Relaxed point defects in AlTi7N8 (Fm-3m)

Each is one defect in a periodic cell, named by the atoms that it adds and removes. Nearby atoms may have rearranged, and its site needn't be the most stable one. Unless it was free, the lattice is the bulk crystal's, which may come from another functional.

One N vacancy (Al6N47Ti42), relaxed in r2SCAN:
95
Lattice="8.427 -4.2135 4.2135 8.427 4.2135 -4.2135 -4.2135 4.2135 8.427" pbc="T T T"
N 8.435 4.223 -2.175
Ti 4.211 2.112 -2.097
N 6.319 2.108 -2.108
Ti 8.429 2.124 -2.096
Ti 6.332 4.214 -2.107
Al 0.004 0.002 0.003
N 2.039 0.007 0.007
Ti 4.203 0.004 0.013
N 6.382 0.003 -0.002
N 10.467 0.004 0.003
N 14.811 -0.002 0.003
N 8.421 2.043 0.001
Ti 6.304 2.102 0
Ti 10.535 2.115 -0.001
N 4.206 2.173 0.008
N 12.648 2.172 0.001
Al 4.208 4.211 0.003
N 6.261 4.213 0.001
Ti 8.448 4.22 -0.006
N 8.421 0.001 2.045
N 4.206 4.205 2.04
Ti 4.21 -2.095 2.111
Ti 8.43 -2.101 2.12
Ti 2.11 -0.077 2.104
Ti 6.307 -0.002 2.107
Ti 10.532 -0.001 2.117
Ti 4.284 2.106 2.108
N 6.324 2.106 2.107
Ti 8.427 2.112 2.101
N 10.536 2.107 2.106
Ti 12.644 2.105 2.108
Ti 6.304 4.213 2.112
Ti 4.211 6.311 2.102
N 6.319 6.321 2.106
N 4.207 0.009 2.175
N 12.646 0 2.171
N 8.421 4.212 2.17
Ti 10.535 -2.108 4.137
N 8.436 -2.173 4.223
Ti 6.335 -2.102 4.212
N 2.175 0.005 4.209
Al 4.208 0.002 4.212
N 6.26 0 4.213
Ti 8.44 -0.005 4.218
N 10.602 -0.006 4.219
N 4.207 2.039 4.204
N 12.646 2.042 4.213
Ti -2.095 2.107 4.213
Ti 6.307 2.106 4.215
Ti 10.532 2.097 4.214
N 0.008 2.175 4.204
N 8.421 2.169 4.212
Al 0.004 4.211 4.211
N 2.039 4.206 4.206
Ti 4.203 4.201 4.21
N 6.382 4.216 4.21
Al 8.427 4.214 4.214
N 10.467 4.21 4.21
Ti 2.109 6.307 4.212
Ti 6.323 6.333 4.214
N 4.214 6.381 4.215
Ti 2.11 2.109 4.29
N 6.317 -2.106 6.319
Ti 8.359 -2.11 6.323
Ti 2.108 0.001 6.312
N 4.221 -0.001 6.255
Ti 6.335 0.002 6.316
Ti 10.535 0.076 6.321
Ti 0.001 2.096 6.303
N 2.109 2.106 6.326
Ti 4.21 2.102 6.308
N 6.32 2.115 6.33
Ti 8.43 2.093 6.314
N 10.531 2.112 6.319
Ti -2.105 4.215 6.333
N 0.001 4.212 6.259
Ti 2.11 4.213 6.307
Ti 6.32 4.224 6.318
N 8.425 4.213 6.253
Ti 10.531 4.201 6.322
N 6.322 6.315 6.321
N 8.436 -0.01 6.386
N 4.213 4.217 6.383
Ti 4.205 0.007 8.426
N 6.384 -0.003 8.429
N -0.001 2.044 8.424
N 8.426 2.042 8.429
Ti 2.107 2.109 8.416
Ti 6.318 2.105 8.439
N 4.211 2.174 8.427
Al 4.214 4.213 8.426
Ti 8.419 4.215 8.42
N 2.107 2.097 10.525
N 6.318 2.108 10.528
N 4.213 -0.002 10.599
